Relaxed crystal structures

Nd2CuGe3 (Fmmm), relaxed in r2SCAN:
{"group": "Fmmm", "cell": {"a": 8.319, "b": 8.548, "c": 14.398}, "sites": [["Nd", "8f", 0.25, 0.25, 0.25], ["Nd", "8h", 0, 0.2426, 0], ["Cu", "8i", 0, 0, 0.3333], ["Ge", "8i", 0, 0, 0.1711], ["Ge", "16n", 0.2398, 0, 0.4144]]}

Sr2PdGe3 (Fmmm), relaxed in r2SCAN:
{"group": "Fmmm", "cell": {"a": 8.596, "b": 9.183, "c": 14.894}, "sites": [["Sr", "8f", 0.25, 0.25, 0.25], ["Sr", "8h", 0, 0.2466, 0], ["Pd", "8i", 0, 0, 0.1671], ["Ge", "8i", 0, 0, 0.3328], ["Ge", "16n", 0.2493, 0, 0.0837]]}

ScNi2Ge3 (I4/mmm), relaxed in r2SCAN:
{"group": "I4/mmm", "cell": {"a": 3.941, "c": 23.91}, "sites": [["Sc", "4e", 0, 0, 0.1542], ["Ni", "4d", 0, 0.5, 0.25], ["Ni", "4e", 0, 0, 0.3995], ["Ge", "4e", 0, 0, 0.3044], ["Ge", "8g", 0, 0.5, 0.0521]]}

ScNi2Ge3 (I4/mmm), relaxed in r2SCAN:
{"group": "I4/mmm", "cell": {"a": 3.714, "c": 29.231}, "sites": [["Sc", "4e", 0, 0, 0.1742], ["Ni", "8g", 0, 0.5, 0.0905], ["Ge", "4e", 0, 0, 0.0422], ["Ge", "4e", 0, 0, 0.3598], ["Ge", "4d", 0, 0.5, 0.25]]}
